Relaxed structures from a DFT study of interstitial H in amorphous InGaZnO4

They can include metastable forms and reference structures, such as a clean host or a free molecule. Learned potentials proposed many of the starting structures, and made any amorphous part.

A periodic cell (24 Ga, 1 H, 24 In, 96 O and 24 Zn atoms, charge +1), relaxed in r2SCAN:
169
Lattice="12.9342 0 0 0 12.9342 0 0 0 12.9342" pbc="T T T"
O 1.12 1.364 0.031
O 0.483 11.258 0.096
O 12.081 3.247 0.191
O 2.03 4.372 0.213
O 11.556 8.586 0.213
In 7.733 8.776 0.216
In 10.156 11.833 0.248
In 10.224 4.077 0.59
O 8.22 5.264 0.749
O 5.153 11.364 0.805
O 8.821 2.55 0.932
Zn 3.857 3.75 0.863
O 0.945 6.919 0.876
H 4.417 11.996 0.85
O 10.834 6.074 0.973
Zn 7.108 3.65 1.066
O 2.693 9.508 1.113
Zn 7.03 11.454 1.299
O 10.965 0.349 1.442
Zn 2.16 1.292 1.64
Zn 12.152 1.912 1.585
O 4.609 7.467 1.602
Ga 1.585 10.93 1.555
O 9.043 8.147 1.84
Ga 10.752 8.903 1.842
O 2.798 12.364 1.79
In 4.622 9.676 1.926
Zn 12.448 6.324 2.037
In 2.478 7.556 2.004
O 6.688 9.532 1.964
Ga 8.88 6.317 2.112
O 10.433 10.67 2.236
O 7.88 12.856 2.154
O 5.657 3.908 2.336
O 3.087 2.771 2.527
In 9.392 1.356 2.672
O 10.759 3.009 2.675
O 0.438 0.956 2.768
Zn 11.934 12.227 2.86
In 5.267 5.879 2.96
O 0.44 10.886 2.984
O 11.803 7.984 3.072
O 3.088 5.865 3.211
O 7.247 6.559 3.196
Zn 4.922 2.429 3.328
O 0.054 4.95 3.257
O 5.184 0.482 3.381
Ga 3.669 12.364 3.41
Zn 7.421 8.577 3.496
In 1.912 4.134 3.593
O 9.751 5.807 3.677
O 2.269 8.629 3.749
O 4.137 10.621 3.788
Ga 6.949 12.93 3.766
O 10.379 12.914 4.112
O 7.786 1.554 4.232
In 11.31 4.225 4.265
In 0.32 9.213 4.285
In 9.639 10.916 4.377
Ga 0.899 1.045 4.519
O 7.413 11.298 4.516
O 2.68 0.353 4.678
O 8.993 8.856 4.691
Zn 7.952 5.641 4.846
In 10.659 7.491 4.846
O 1.034 2.799 4.973
Zn 2.289 6.691 5.041
O 5.449 5.906 5.13
O 6.204 8.816 5.138
Ga 3.254 9.549 5.148
O 11.477 9.803 5.165
O 5.073 2.767 5.299
O 0.455 7.28 5.288
O 12.76 0.085 5.636
O 2.76 4.748 5.69
O 11.099 2.831 5.847
Ga 6.16 10.757 5.831
O 8.186 4.046 5.867
Ga 4.577 4.486 5.932
O 11.028 5.604 5.93
O 3.494 7.875 5.947
O 1.607 10.057 6.023
In 7.18 2.239 6.077
Ga 5.256 7.54 6.124
In 10.748 0.673 6.155
In 4.083 0.917 6.159
O 5.86 12.725 6.213
Zn 7.922 8.559 6.341
O 4.416 10.383 6.42
O 8.009 6.653 6.525
O 9.969 11.492 6.471
Zn 0.953 11.892 6.603
Ga 9.74 3.642 6.812
In 1.498 3.395 6.9
In 12.62 6.478 7.01
O 10.849 8.023 7.032
Ga 11.125 9.954 7.01
O 9.05 1.805 7.096
O 7.198 10.101 7.338
O 2.685 12.515 7.367
O 3.353 2.373 7.562
O 5.342 4.622 7.616
Zn 9.634 6.656 7.754
Ga 1.216 9.388 7.779
O 6.168 1.905 7.916
O 0.598 4.887 7.934
O 5.616 7.534 7.941
O 12.724 10.687 7.868
Ga 3.675 11.049 7.948
Zn 8.697 11.224 7.911
O 0.702 1.803 8.005
Zn 6.269 0.012 8.217
O 9.72 4.753 8.334
In 6.948 5.92 8.338
O 0.649 7.781 8.291
O 10.989 0.489 8.497
Ga 4.877 3.059 8.461
Zn 2.238 0.933 8.716
O 10.239 10.217 8.751
O 2.61 9.872 8.855
Zn 9.13 1.255 8.977
O 8.271 7.593 8.962
O 5 11.731 8.989
O 7.99 12.605 9.028
In 6.382 9.032 9.176
Ga 12.322 1.597 9.25
In 11.594 11.633 9.566
Zn 0.422 4.433 9.777
O 11.777 3.23 9.85
Ga 10.09 4.021 10.035
Zn 0.14 7.536 10.112
In 9.565 8.754 10.149
O 0.056 0.099 10.232
O 4.501 3.269 10.201
O 8.984 2.605 10.277
O 7.047 5.2 10.253
O 7.817 9.916 10.346
O 3.009 0.665 10.409
O 11.21 7.52 10.484
O 4.912 9.589 10.625
O 1.5 3.067 10.73
Ga 4.638 11.485 10.812
O 0.571 5.889 11.015
O 0.794 9.126 11.03
In 2.863 9.187 11.031
In 7.844 11.835 11.025
Ga 3.172 2.371 11.083
Zn 5.876 4.133 11.29
O 5.952 12.594 11.441
O 10.031 5.087 11.537
O 11.099 10.786 11.462
O 3.012 11.219 11.608
O 9.278 0.162 11.745
Zn 7.958 6.061 11.712
In 1.503 12.674 11.701
Zn 8.527 1.919 12.019
O 3.171 7.239 11.963
O 9.08 7.695 11.967
Ga 10.769 6.883 12.187
O 6.44 7.484 12.195
Ga 12.532 9.823 12.208
Zn 5.494 1.241 12.307
O 6.703 2.676 12.318
Ga 0.802 3.134 12.445
Ga 1.733 6.04 12.384
Ga 4.848 6.835 12.704
O 3.847 2.038 12.78
O 4.944 5.026 12.797
O 8.303 10.776 12.912

A periodic cell (24 Ga, 1 H, 24 In, 96 O and 24 Zn atoms, charge +1), relaxed in HSE06:
169
Lattice="12.9342 0 0 0 12.9342 0 0 0 12.9342" pbc="T T T"
O 1.145 1.363 0.02
O 0.519 11.251 0.098
O 12.085 3.238 0.206
O 2.021 4.384 0.204
O 11.554 8.605 0.22
In 7.742 8.77 0.239
In 10.146 11.83 0.24
In 10.232 4.085 0.575
Zn 3.842 3.753 0.849
O 8.23 5.27 0.753
O 5.152 11.37 0.842
O 8.839 2.564 0.925
O 0.971 6.914 0.891
H 4.418 11.999 0.879
O 10.852 6.067 0.957
Zn 7.112 3.656 1.056
O 2.711 9.512 1.153
Zn 7.04 11.45 1.294
O 10.946 0.334 1.445
Zn 12.122 1.91 1.606
O 4.607 7.461 1.617
Ga 1.596 10.928 1.569
Zn 2.136 1.283 1.658
O 9.051 8.131 1.836
Ga 10.753 8.903 1.85
O 2.797 12.366 1.81
In 4.633 9.676 1.937
Zn 12.459 6.318 2.037
In 2.488 7.562 2.018
O 6.689 9.527 1.97
Ga 8.864 6.311 2.127
O 10.417 10.662 2.246
O 7.868 12.861 2.163
O 5.653 3.916 2.332
O 3.069 2.781 2.527
In 9.382 1.349 2.667
O 10.738 2.997 2.695
O 0.424 0.957 2.779
Zn 11.921 12.214 2.858
In 5.26 5.872 2.966
O 0.43 10.869 2.979
O 11.797 7.98 3.079
O 3.084 5.862 3.213
O 7.236 6.552 3.203
Zn 4.905 2.436 3.324
O 0.045 4.933 3.266
O 5.185 0.484 3.394
Ga 3.679 12.36 3.418
Zn 7.416 8.568 3.506
In 1.906 4.139 3.601
O 9.743 5.808 3.681
O 2.259 8.623 3.757
O 4.128 10.614 3.788
Ga 6.949 12.93 3.776
O 10.366 12.902 4.121
O 7.79 1.547 4.24
In 11.294 4.228 4.263
In 0.316 9.208 4.285
In 9.639 10.91 4.394
Ga 0.904 1.048 4.522
O 7.414 11.305 4.533
O 2.686 0.357 4.675
O 8.998 8.853 4.692
In 10.662 7.497 4.846
Zn 7.962 5.635 4.857
O 1.064 2.794 4.981
Zn 2.298 6.696 5.044
O 5.43 5.91 5.127
Ga 3.248 9.549 5.149
O 6.209 8.813 5.15
O 11.481 9.796 5.169
O 5.076 2.773 5.296
O 0.463 7.287 5.294
O 12.76 0.103 5.643
O 2.761 4.746 5.691
O 11.096 2.833 5.835
Ga 6.16 10.757 5.839
O 8.203 4.032 5.868
Ga 4.573 4.486 5.929
O 11.042 5.625 5.909
O 3.499 7.882 5.945
O 1.602 10.054 6.019
In 10.748 0.67 6.144
In 4.082 0.92 6.146
In 7.189 2.245 6.068
Ga 5.254 7.541 6.123
O 5.839 12.722 6.213
Zn 7.923 8.551 6.341
O 4.416 10.382 6.417
O 7.978 6.638 6.54
O 9.974 11.478 6.48
Zn 0.939 11.884 6.598
Ga 9.744 3.616 6.818
In 1.507 3.395 6.899
In 12.627 6.473 6.996
O 10.822 8.022 7.024
Ga 11.123 9.944 7.015
O 9.062 1.788 7.085
O 7.197 10.1 7.34
O 2.675 12.513 7.352
O 3.364 2.367 7.544
O 5.334 4.626 7.613
Zn 9.619 6.627 7.734
Ga 1.21 9.383 7.768
O 6.183 1.916 7.892
O 0.609 4.89 7.915
O 5.609 7.548 7.941
O 12.721 10.681 7.865
Ga 3.666 11.055 7.934
Zn 8.706 11.209 7.933
O 0.716 1.827 8.023
Zn 6.273 0.018 8.206
O 9.762 4.733 8.326
O 0.609 7.792 8.281
Ga 4.883 3.053 8.443
In 6.911 5.938 8.352
O 11.005 0.485 8.507
Zn 2.247 0.925 8.704
O 2.607 9.866 8.833
O 10.258 10.213 8.771
Zn 9.138 1.244 8.972
O 8.264 7.587 8.953
O 4.964 11.775 8.977
O 7.985 12.603 9.032
In 6.386 9.041 9.161
Ga 12.335 1.594 9.257
In 11.607 11.632 9.565
Zn 0.448 4.435 9.765
O 11.799 3.227 9.86
Ga 10.115 4.015 10.035
Zn 0.13 7.548 10.114
In 9.552 8.734 10.13
O 0.07 0.089 10.225
O 4.504 3.244 10.18
O 9.017 2.598 10.272
O 7.024 5.222 10.254
O 7.831 9.93 10.302
O 2.994 0.667 10.411
O 11.203 7.54 10.506
O 4.909 9.601 10.574
O 1.506 3.078 10.744
Ga 4.628 11.491 10.79
O 0.607 5.904 10.992
O 0.803 9.126 11.039
In 2.866 9.189 10.993
In 7.831 11.825 11.023
Ga 3.168 2.369 11.076
Zn 5.853 4.132 11.281
O 10.032 5.087 11.532
O 11.137 10.832 11.48
O 5.946 12.571 11.45
O 3.009 11.209 11.581
Zn 7.947 6.072 11.715
In 1.507 12.669 11.699
O 9.239 0.147 11.765
Zn 8.533 1.927 12.014
O 3.179 7.261 11.961
O 9.07 7.706 11.961
Ga 10.753 6.897 12.195
O 6.435 7.505 12.227
Ga 12.544 9.832 12.216
Zn 5.506 1.246 12.287
O 6.709 2.684 12.309
Ga 1.74 6.054 12.379
Ga 0.805 3.131 12.454
Ga 4.845 6.844 12.714
O 3.864 2.054 12.758
O 4.934 5.039 12.787
O 8.302 10.759 12.903

A periodic cell (24 Ga, 24 In, 96 O and 24 Zn atoms), relaxed in r2SCAN:
168
Lattice="12.9342 0 0 0 12.9342 0 0 0 12.9342" pbc="T T T"
O 1.091 1.395 0.084
O 0.44 11.29 0.142
O 12.058 3.257 0.226
O 1.998 4.391 0.277
O 11.562 8.604 0.253
In 7.732 8.753 0.295
In 10.141 11.841 0.281
In 10.205 4.085 0.616
O 5.25 11.226 0.551
O 8.234 5.246 0.809
Zn 3.833 3.764 0.912
O 0.945 6.934 0.931
O 8.812 2.542 0.962
O 10.851 6.075 0.992
Zn 7.102 3.639 1.12
O 2.671 9.528 1.141
Zn 7.026 11.439 1.239
O 10.971 0.353 1.47
Zn 12.153 1.922 1.621
O 4.598 7.501 1.632
Ga 1.574 10.954 1.577
Zn 2.167 1.307 1.67
O 2.748 12.386 1.839
O 9.065 8.131 1.893
Ga 10.764 8.906 1.882
In 4.639 9.746 1.858
In 2.485 7.594 2.04
O 6.711 9.538 2.041
Zn 12.452 6.312 2.076
O 7.912 12.806 2.124
Ga 8.867 6.31 2.172
O 10.426 10.669 2.273
O 5.659 3.93 2.39
O 3.084 2.789 2.577
In 9.397 1.351 2.693
O 10.749 3.014 2.707
O 0.432 0.978 2.821
Zn 11.942 12.232 2.887
In 5.258 5.909 2.988
O 0.427 10.879 3.011
O 11.815 7.98 3.11
O 7.242 6.558 3.244
O 0.041 4.943 3.31
O 3.086 5.888 3.251
O 5.198 0.496 3.353
Zn 4.928 2.442 3.368
Ga 3.681 12.383 3.404
In 1.912 4.157 3.646
Zn 7.407 8.582 3.568
O 9.742 5.794 3.726
Ga 6.957 12.915 3.717
O 2.294 8.649 3.795
O 4.167 10.641 3.752
O 10.394 12.911 4.139
O 7.778 1.541 4.205
In 11.284 4.224 4.309
In 0.34 9.22 4.321
In 9.647 10.911 4.405
O 7.431 11.319 4.524
Ga 0.93 1.053 4.559
O 2.711 0.349 4.726
O 8.998 8.857 4.742
Zn 7.912 5.59 4.893
In 10.657 7.501 4.868
O 1.065 2.805 5.028
Zn 2.344 6.723 5.086
O 5.436 5.94 5.175
O 6.204 8.841 5.182
Ga 3.297 9.59 5.15
O 11.496 9.813 5.188
O 5.079 2.775 5.345
O 0.506 7.291 5.322
O 12.803 0.09 5.689
O 2.783 4.773 5.74
Ga 6.194 10.795 5.848
O 11.074 2.807 5.868
O 8.148 3.959 5.868
Ga 4.605 4.502 5.987
O 11.038 5.632 5.962
O 3.518 7.931 6.009
O 1.638 10.081 6.048
In 7.148 2.118 6.099
In 10.777 0.644 6.182
In 4.095 0.926 6.217
Ga 5.279 7.575 6.184
O 5.918 12.806 6.23
Zn 7.94 8.534 6.418
O 4.416 10.497 6.39
O 7.964 6.625 6.538
O 10.009 11.491 6.498
Zn 1.004 11.9 6.651
Ga 9.676 3.539 6.837
In 1.52 3.423 6.949
In 12.646 6.502 7.031
O 10.895 8.02 7.041
Ga 11.156 9.944 7.039
O 9.023 1.72 7.109
O 7.262 10.131 7.302
O 2.738 12.534 7.466
O 3.363 2.407 7.606
O 5.357 4.667 7.677
Zn 9.69 6.536 7.681
Ga 1.262 9.383 7.79
O 12.762 10.682 7.9
Zn 8.733 11.23 7.936
O 0.698 1.829 8.039
O 6.134 1.868 7.994
O 0.588 4.901 7.976
O 5.657 7.693 8.013
Ga 3.73 11.068 8.017
O 9.747 4.65 8.33
O 0.693 7.783 8.325
Zn 6.231 12.908 8.34
O 11.001 0.49 8.524
Ga 4.896 3.091 8.514
In 6.934 6.043 8.452
Zn 2.231 0.978 8.769
O 10.266 10.205 8.78
O 8.476 7.427 8.94
O 2.677 9.829 8.863
Zn 9.138 1.243 9.017
O 5.239 11.386 8.955
O 8.017 12.599 9.053
In 6.123 9.405 9.157
Ga 12.322 1.604 9.287
In 11.614 11.623 9.594
Zn 0.393 4.459 9.821
O 11.776 3.223 9.92
Ga 10.077 4.006 10.064
Zn 0.127 7.556 10.134
In 9.52 8.714 10.139
O 4.479 3.321 10.242
O 0.053 0.109 10.266
O 8.972 2.59 10.313
O 7.02 5.205 10.317
O 7.776 9.894 10.276
O 2.964 0.72 10.461
O 11.218 7.56 10.543
O 1.488 3.122 10.781
O 4.895 9.528 10.94
O 0.75 9.181 11.02
In 2.809 9.216 11.031
In 7.843 11.806 11.026
Ga 3.157 2.413 11.123
O 0.551 5.916 11.061
O 5.939 12.647 11.326
Zn 5.847 4.154 11.364
O 11.091 10.827 11.494
O 10.009 5.09 11.557
O 2.931 11.22 11.677
Ga 4.758 11.27 11.69
O 9.231 0.16 11.794
Zn 7.969 6.059 11.755
In 1.495 12.711 11.75
O 3.142 7.251 11.988
O 9.076 7.706 12.004
Zn 8.482 1.912 12.053
Ga 10.77 6.908 12.224
Ga 12.509 9.855 12.238
Zn 5.459 1.225 12.32
O 6.47 7.419 12.317
O 6.668 2.678 12.372
Ga 1.72 6.055 12.43
Ga 0.781 3.16 12.487
Ga 4.821 6.863 12.734
O 3.832 2.064 12.818
O 4.895 5.049 12.851
O 8.338 10.725 12.885

A periodic cell (24 Ga, 1 H, 24 In, 96 O and 24 Zn atoms, charge -1), relaxed in r2SCAN:
169
Lattice="12.9342 0 0 0 12.9342 0 0 0 12.9342" pbc="T T T"
O 1.058 1.414 0.028
O 0.438 11.281 0.131
O 12.002 3.237 0.169
O 11.564 8.6 0.231
O 1.958 4.416 0.275
In 7.688 8.597 0.257
In 10.13 11.765 0.329
In 10.164 4.104 0.631
O 5.287 11.129 0.589
Zn 3.846 3.823 0.87
O 10.949 6.048 0.904
O 0.976 6.992 0.852
O 8.8 2.514 0.98
O 8.282 5.172 0.965
Zn 7.07 3.663 1.139
O 2.71 9.555 1.139
O 4.52 7.349 1.256
Zn 7.072 11.329 1.331
O 10.962 0.327 1.462
Zn 2.165 1.361 1.601
Zn 12.117 1.921 1.582
Ga 1.597 10.963 1.567
O 2.718 12.436 1.768
O 9.065 8.046 1.861
Ga 10.736 8.85 1.852
Zn 12.497 6.337 2.009
In 2.508 7.621 1.995
O 6.758 9.424 1.996
In 4.676 9.596 1.961
O 7.888 12.761 2.171
O 5.53 4.104 2.303
Ga 8.814 6.269 2.286
O 10.405 10.619 2.251
O 3.042 2.836 2.545
In 9.371 1.322 2.684
O 10.752 2.992 2.712
O 0.426 1.007 2.78
Zn 11.965 12.273 2.884
In 5.19 6.155 2.996
O 0.421 10.915 2.987
O 5.2 0.602 3.082
O 11.799 7.97 3.103
Zn 4.907 2.536 3.298
O 0.018 4.995 3.292
O 3.013 5.952 3.254
O 7.238 6.559 3.341
Ga 3.705 12.485 3.306
H 4.757 8.125 3.431
In 1.882 4.194 3.612
Zn 7.391 8.582 3.601
O 4.128 10.744 3.715
Ga 6.866 0.002 3.774
O 9.737 5.756 3.8
O 2.212 8.688 3.758
O 10.405 12.893 4.123
O 7.791 1.558 4.184
In 11.304 4.204 4.31
In 0.288 9.254 4.286
In 9.626 10.905 4.364
O 7.452 11.25 4.436
Ga 0.942 1.089 4.512
O 2.733 0.435 4.665
O 9.023 8.831 4.719
In 10.668 7.462 4.885
O 0.939 2.857 4.979
Zn 7.838 5.576 4.975
Zn 2.3 6.795 5.029
Ga 3.277 9.643 5.062
O 5.435 5.966 5.238
O 11.467 9.837 5.193
O 5.064 2.794 5.294
O 6.266 8.862 5.253
O 0.465 7.36 5.355
O 12.806 0.13 5.652
O 2.736 4.785 5.694
O 5.926 12.86 5.726
Ga 6.218 10.826 5.811
O 10.966 2.784 5.855
Ga 4.554 4.503 5.936
O 7.994 3.962 6.017
O 11.087 5.614 5.975
O 3.459 8.003 6
O 1.63 10.132 6.012
In 7.092 2.022 6.083
In 10.757 0.63 6.156
In 4.126 0.918 6.207
Ga 5.215 7.633 6.154
O 4.427 10.532 6.328
Zn 7.958 8.573 6.387
O 9.953 11.513 6.491
O 8.048 6.663 6.602
Zn 0.984 11.922 6.611
In 1.458 3.427 6.898
Ga 9.589 3.498 6.856
In 12.644 6.508 7.049
Ga 11.104 9.959 7.029
O 8.942 1.682 7.137
O 10.833 8.026 7.075
O 7.268 10.165 7.301
O 2.737 12.561 7.421
O 3.263 2.42 7.54
O 5.274 4.601 7.648
Ga 1.244 9.385 7.722
Zn 9.704 6.517 7.795
O 5.839 1.615 7.883
O 12.735 10.682 7.87
Ga 3.708 11.072 7.941
Zn 8.669 11.328 7.944
O 0.647 1.829 8.014
O 0.595 4.904 7.98
O 5.664 7.691 7.981
O 9.784 4.6 8.334
In 6.879 5.969 8.304
O 0.7 7.796 8.32
O 10.977 0.471 8.514
Ga 4.798 3.034 8.454
Zn 2.196 0.994 8.734
O 2.657 9.841 8.801
O 10.22 10.242 8.759
O 5.208 11.362 8.884
Zn 9.143 1.205 9.04
Zn 6.056 0.113 9.072
In 6.095 9.412 9.127
O 8.475 7.193 9.207
O 7.961 12.614 9.171
Ga 12.297 1.584 9.28
In 11.622 11.597 9.585
Zn 0.371 4.449 9.809
O 11.773 3.193 9.947
Ga 10.065 3.959 10.075
O 7.018 5.005 10.092
Zn 0.136 7.558 10.13
In 9.55 8.749 10.119
O 4.579 3.064 10.221
O 7.768 9.864 10.229
O 0.039 0.094 10.252
O 2.917 0.702 10.43
O 8.975 2.532 10.352
O 11.214 7.542 10.484
O 1.524 3.165 10.772
In 2.789 9.213 10.939
O 4.888 9.516 10.915
O 0.72 9.223 10.964
Ga 3.148 2.381 11.136
O 0.461 5.898 11.066
Zn 8.036 6.25 11.143
In 7.858 11.713 11.113
O 5.887 12.629 11.245
Zn 5.936 4.036 11.279
O 9.929 5.101 11.507
O 11.067 10.799 11.474
O 3.101 7.2 11.704
O 2.923 11.201 11.659
In 1.48 12.694 11.746
Ga 4.742 11.2 11.773
O 9.204 0.099 11.871
O 9.115 7.725 11.966
Zn 8.492 1.864 12.107
O 6.493 7.326 12.058
Ga 10.778 6.866 12.173
Ga 12.506 9.851 12.231
Zn 5.431 1.185 12.38
O 6.664 2.611 12.418
Ga 1.718 6.063 12.364
Ga 4.807 6.767 12.439
Ga 0.746 3.19 12.462
O 4.784 4.952 12.529
O 3.796 2.034 12.841
O 8.328 10.611 12.902

A periodic cell (24 Ga, 1 H, 24 In, 96 O and 24 Zn atoms, charge -1), relaxed in HSE06:
169
Lattice="12.9342 0 0 0 12.9342 0 0 0 12.9342" pbc="T T T"
O 1.079 1.411 0.018
O 0.469 11.274 0.131
O 12.005 3.23 0.182
O 11.564 8.618 0.238
O 1.952 4.421 0.258
In 7.7 8.594 0.267
In 10.124 11.762 0.319
In 10.17 4.111 0.617
O 5.288 11.113 0.6
Zn 3.831 3.82 0.856
O 10.976 6.037 0.878
O 1.005 6.982 0.874
O 8.821 2.519 0.969
O 8.302 5.164 0.984
Zn 7.077 3.663 1.128
O 2.729 9.557 1.171
O 4.522 7.33 1.28
Zn 7.083 11.319 1.328
O 10.942 0.313 1.465
Zn 2.135 1.356 1.62
Zn 12.083 1.922 1.602
Ga 1.606 10.959 1.576
O 9.073 8.025 1.848
O 2.709 12.44 1.793
Ga 10.733 8.851 1.857
Zn 12.505 6.332 2.009
In 2.525 7.627 2.008
O 6.764 9.417 1.996
In 4.687 9.6 1.981
O 7.864 12.772 2.172
O 5.53 4.1 2.301
Ga 8.798 6.266 2.305
O 10.383 10.613 2.25
O 3.019 2.847 2.548
In 9.357 1.316 2.677
O 10.729 2.984 2.731
O 0.409 1.012 2.794
Zn 11.955 12.263 2.881
In 5.183 6.137 2.997
O 0.41 10.898 2.978
O 5.192 0.604 3.108
O 11.787 7.967 3.109
Zn 4.886 2.542 3.299
O 0.008 4.975 3.299
O 3.011 5.949 3.263
O 7.223 6.55 3.346
Ga 3.702 12.485 3.318
H 4.742 8.147 3.431
In 1.875 4.2 3.626
Zn 7.377 8.572 3.606
O 4.117 10.746 3.719
Ga 6.862 0.006 3.779
O 9.726 5.762 3.813
O 2.202 8.686 3.763
O 10.392 12.881 4.128
O 7.793 1.549 4.192
In 11.284 4.209 4.308
In 0.283 9.248 4.283
In 9.624 10.902 4.374
Ga 0.938 1.097 4.519
O 7.451 11.264 4.451
O 2.729 0.442 4.668
O 9.024 8.832 4.711
In 10.666 7.472 4.885
O 0.967 2.856 4.993
Zn 7.838 5.568 4.987
Zn 2.309 6.802 5.031
Ga 3.274 9.64 5.059
O 5.418 5.971 5.234
O 11.472 9.835 5.193
O 5.063 2.801 5.297
O 6.268 8.863 5.258
O 0.47 7.361 5.352
O 12.803 0.145 5.661
O 2.738 4.782 5.698
O 5.914 12.868 5.744
O 10.957 2.784 5.842
Ga 6.218 10.83 5.817
Ga 4.552 4.507 5.939
O 8 3.941 6.01
O 11.095 5.633 5.964
O 3.465 8.007 5.999
O 1.629 10.128 6.014
In 10.753 0.627 6.143
In 7.093 2.018 6.08
In 4.123 0.928 6.191
Ga 5.216 7.638 6.152
O 4.429 10.527 6.321
Zn 7.959 8.57 6.378
O 9.964 11.505 6.497
O 8.016 6.654 6.614
Zn 0.978 11.916 6.602
In 1.473 3.427 6.903
Ga 9.585 3.475 6.855
In 12.655 6.505 7.031
Ga 11.108 9.956 7.029
O 8.949 1.663 7.123
O 10.809 8.03 7.06
O 7.271 10.166 7.295
O 2.741 12.559 7.407
O 3.278 2.414 7.527
O 5.268 4.611 7.648
Ga 1.24 9.388 7.722
Zn 9.693 6.491 7.769
O 5.866 1.636 7.883
O 12.733 10.683 7.869
Ga 3.702 11.069 7.924
O 0.662 1.849 8.031
O 0.606 4.91 7.961
O 5.663 7.714 7.982
Zn 8.68 11.305 7.958
O 9.8 4.578 8.323
In 6.852 5.996 8.322
O 0.66 7.811 8.305
Ga 4.806 3.037 8.443
O 10.992 0.473 8.521
Zn 2.207 0.985 8.723
O 2.655 9.842 8.793
O 10.24 10.235 8.774
O 5.205 11.366 8.856
Zn 6.075 0.103 9.037
Zn 9.153 1.195 9.032
In 6.09 9.435 9.12
O 8.485 7.176 9.198
O 7.971 12.607 9.175
Ga 12.31 1.585 9.285
In 11.627 11.603 9.584
Zn 0.397 4.45 9.798
O 11.787 3.196 9.946
Ga 10.081 3.956 10.07
O 6.985 5.031 10.092
Zn 0.131 7.57 10.13
In 9.541 8.729 10.096
O 0.046 0.088 10.247
O 4.562 3.061 10.204
O 7.779 9.873 10.192
O 9.001 2.526 10.344
O 2.903 0.702 10.43
O 11.213 7.56 10.502
O 1.52 3.162 10.78
In 2.797 9.222 10.933
O 4.887 9.533 10.896
O 0.503 5.912 11.041
O 0.737 9.217 10.981
Ga 3.14 2.375 11.131
Zn 8.033 6.251 11.145
In 7.849 11.702 11.109
Zn 5.908 4.034 11.269
O 5.89 12.609 11.255
O 9.921 5.1 11.498
O 11.102 10.84 11.489
O 3.114 7.222 11.721
O 2.927 11.201 11.659
In 1.481 12.691 11.743
Ga 4.742 11.194 11.79
O 9.174 0.082 11.884
O 9.109 7.738 11.954
Zn 8.501 1.866 12.097
O 6.494 7.337 12.088
Ga 10.766 6.884 12.178
Ga 12.517 9.858 12.236
Zn 5.444 1.194 12.361
O 6.673 2.619 12.405
Ga 1.727 6.075 12.363
Ga 0.746 3.184 12.467
O 4.781 4.962 12.529
Ga 4.811 6.771 12.457
O 3.811 2.042 12.821
O 8.327 10.601 12.89
